Relaxed surfaces of Ta2V3Os (R-3m)

Miller indices refer to the conventional cell with roughly a = 5.1 Å, c = 12.5 Å. A slab's termination, or an adsorbate's site, needn't be the most stable one. Unless it was free, the lattice is the bulk crystal's, which may come from another functional.

A (0001) slab (2 Os, 4 Ta and 6 V atoms), relaxed in RPBE with the first 6 atoms held:
12
Lattice="5.0868 0 0 -2.5434 4.4053 0 0 0 21.66" pbc="T T F"
V -1.239 2.222 6.27
V 1.239 2.222 6.27
V 0 4.367 6.27
Ta 0 0 7.778
Os 2.543 1.468 8.285
Ta 0 2.937 8.791
V 1.274 0.735 10.361
V 3.813 0.735 10.361
V 2.543 2.935 10.361
Ta 0 2.937 11.846
Os 0 0 12.495
Ta 2.543 1.468 12.727

A (0001) slab with CO added as an adsorbate (1 C, 1 O, 2 Os, 4 Ta and 6 V atoms), relaxed in RPBE with the first 6 atoms held:
14
Lattice="5.0868 0 0 -2.5434 4.4053 0 0 0 21.66" pbc="T T F"
V -1.239 2.222 6.27
V 1.239 2.222 6.27
V 0 4.367 6.27
Ta 0 0 7.778
Os 2.543 1.468 8.285
Ta 0 2.937 8.791
V 1.266 0.731 10.381
V 3.82 0.731 10.381
V 2.543 2.943 10.382
Ta 0 2.937 11.831
Os 0 0.001 12.636
Ta 2.543 1.468 12.745
C 2.546 4.394 14.558
O 2.55 4.388 15.73

A (0001) slab with CO added as an adsorbate (1 C, 1 O, 2 Os, 4 Ta and 6 V atoms), relaxed in RPBE with the first 6 atoms held:
14
Lattice="5.0868 0 0 -2.5434 4.4053 0 0 0 21.66" pbc="T T F"
Ta 2.543 1.468 6.425
Os 0 0 6.655
Ta 0 2.937 7.309
V 1.272 0.734 8.791
V 3.815 0.734 8.791
V 2.543 2.937 8.791
Ta -0.005 2.94 10.357
Os 2.563 1.457 10.89
Ta -2.527 4.396 11.336
V 1.234 2.224 12.814
V -1.191 2.164 13.037
V 0.074 4.354 13.037
C 4.835 0.145 13.46
O 4.027 0.612 14.456

A (0001) slab with CO added as an adsorbate (1 C, 1 O, 2 Os, 4 Ta and 6 V atoms), relaxed in RPBE with the first 6 atoms held:
14
Lattice="5.0868 0 0 -2.5434 4.4053 0 0 0 21.66" pbc="T T F"
Ta 2.543 1.468 6.425
Os 0 0 6.655
Ta 0 2.937 7.309
V 1.272 0.734 8.791
V 3.815 0.734 8.791
V 2.543 2.937 8.791
Ta -0.001 2.932 10.321
Os 2.543 1.476 10.886
Ta 2.542 4.393 11.341
V -1.255 2.206 12.949
V 1.252 2.206 12.949
V -0.001 4.346 12.926
C -0.001 3.127 14.35
O -0.002 1.855 14.644

A (0001) slab (2 Os, 4 Ta and 6 V atoms), relaxed in RPBE with the first 6 atoms held:
12
Lattice="5.0868 0 0 -2.5434 4.4053 0 0 0 21.66" pbc="T T F"
Ta 2.543 1.468 6.425
Os 0 0 6.655
Ta 0 2.937 7.309
V 1.272 0.734 8.791
V 3.815 0.734 8.791
V 2.543 2.937 8.791
Ta -0.001 2.937 10.334
Os 2.543 1.469 10.875
Ta 0 0 11.389
V -1.235 2.224 12.883
V 1.234 2.224 12.883
V 0 4.363 12.883
